Relaxed surfaces of Nb3CP (Cmcm)

Miller indices refer to the conventional cell with roughly a = 3.3 Å, b = 10.6 Å, c = 8.1 Å. A slab's termination, or an adsorbate's site, needn't be the most stable one. Unless it was free, the lattice is the bulk crystal's, which may come from another functional.

A (110) slab (6 C, 18 Nb and 6 P atoms), relaxed in RPBE:
30
Lattice="5.539 0 0 0 8.1132 0 0 0 23.5079" pbc="T T F"
P 1.726 2.028 7.486
Nb 0.775 4.475 7.635
Nb 0.775 7.695 7.635
Nb 3.896 6.085 8.411
C 4.496 0.019 8.549
C 4.496 4.038 8.549
Nb 5.184 2.028 8.875
P 1.556 6.085 9.321
Nb 2.654 0.481 9.659
Nb 2.654 3.575 9.659
Nb 5.365 4.553 10.629
Nb 5.365 7.617 10.629
P 0.954 2.028 10.935
Nb 2.79 6.085 11.466
C 3.507 0 11.754
C 3.507 4.057 11.754
Nb 4.224 2.028 12.042
P 0.521 6.085 12.573
Nb 1.649 0.496 12.879
Nb 1.649 3.56 12.879
Nb 4.36 4.538 13.849
Nb 4.36 7.632 13.849
P 5.458 2.028 14.187
Nb 1.83 6.085 14.633
C 2.517 4.075 14.959
C 2.517 8.095 14.959
Nb 3.118 2.028 15.097
Nb 0.699 0.419 15.873
Nb 0.699 3.638 15.873
P 5.288 6.085 16.022

A (110) slab with O added as an adsorbate (6 C, 18 Nb, 1 O and 6 P atoms), relaxed in RPBE with the first 18 atoms held:
31
Lattice="5.539 0 0 0 8.1132 0 0 0 23.5079" pbc="T T F"
P 1.726 2.028 6.236
Nb 0.775 4.475 6.385
Nb 0.775 7.695 6.385
Nb 3.896 6.085 7.161
C 4.496 0.019 7.299
C 4.496 4.038 7.299
Nb 5.184 2.028 7.625
P 1.556 6.085 8.071
Nb 2.654 0.481 8.409
Nb 2.654 3.575 8.409
Nb 5.365 4.553 9.379
Nb 5.365 7.617 9.379
P 0.954 2.028 9.685
Nb 2.79 6.085 10.216
C 3.507 0 10.504
C 3.507 4.057 10.504
Nb 4.224 2.028 10.792
P 0.521 6.085 11.323
Nb 1.642 0.508 11.637
Nb 1.642 3.548 11.636
Nb 4.362 4.534 12.577
Nb 4.362 7.636 12.576
P 5.407 2.028 12.984
Nb 1.87 6.084 13.363
C 2.541 4.088 13.648
C 2.541 8.08 13.648
Nb 3.103 2.028 13.889
Nb 0.819 0.473 14.693
Nb 0.819 3.582 14.693
P 5.347 6.083 14.739
O 1.55 2.027 15.771

A (110) slab with O added as an adsorbate (6 C, 18 Nb, 1 O and 6 P atoms), relaxed in RPBE with the first 18 atoms held:
31
Lattice="5.539 0 0 0 8.1132 0 0 0 23.5079" pbc="T T F"
P 1.726 2.028 6.236
Nb 0.775 4.475 6.385
Nb 0.775 7.695 6.385
Nb 3.896 6.085 7.161
C 4.496 0.019 7.299
C 4.496 4.038 7.299
Nb 5.184 2.028 7.625
P 1.556 6.085 8.071
Nb 2.654 0.481 8.409
Nb 2.654 3.575 8.409
Nb 5.365 4.553 9.379
Nb 5.365 7.617 9.379
P 0.954 2.028 9.685
Nb 2.79 6.085 10.216
C 3.507 0 10.504
C 3.507 4.057 10.504
Nb 4.224 2.028 10.792
P 0.521 6.085 11.323
Nb 1.662 0.466 11.634
Nb 1.662 3.591 11.634
Nb 4.366 4.532 12.598
Nb 4.366 7.638 12.598
P 5.524 2.028 12.825
Nb 1.878 6.085 13.401
C 2.52 0.041 13.724
C 2.52 4.015 13.724
Nb 3.344 2.028 14.17
Nb 0.647 0.518 14.633
Nb 0.647 3.539 14.633
P 5.296 6.085 14.739
O 4.799 2.028 15.573
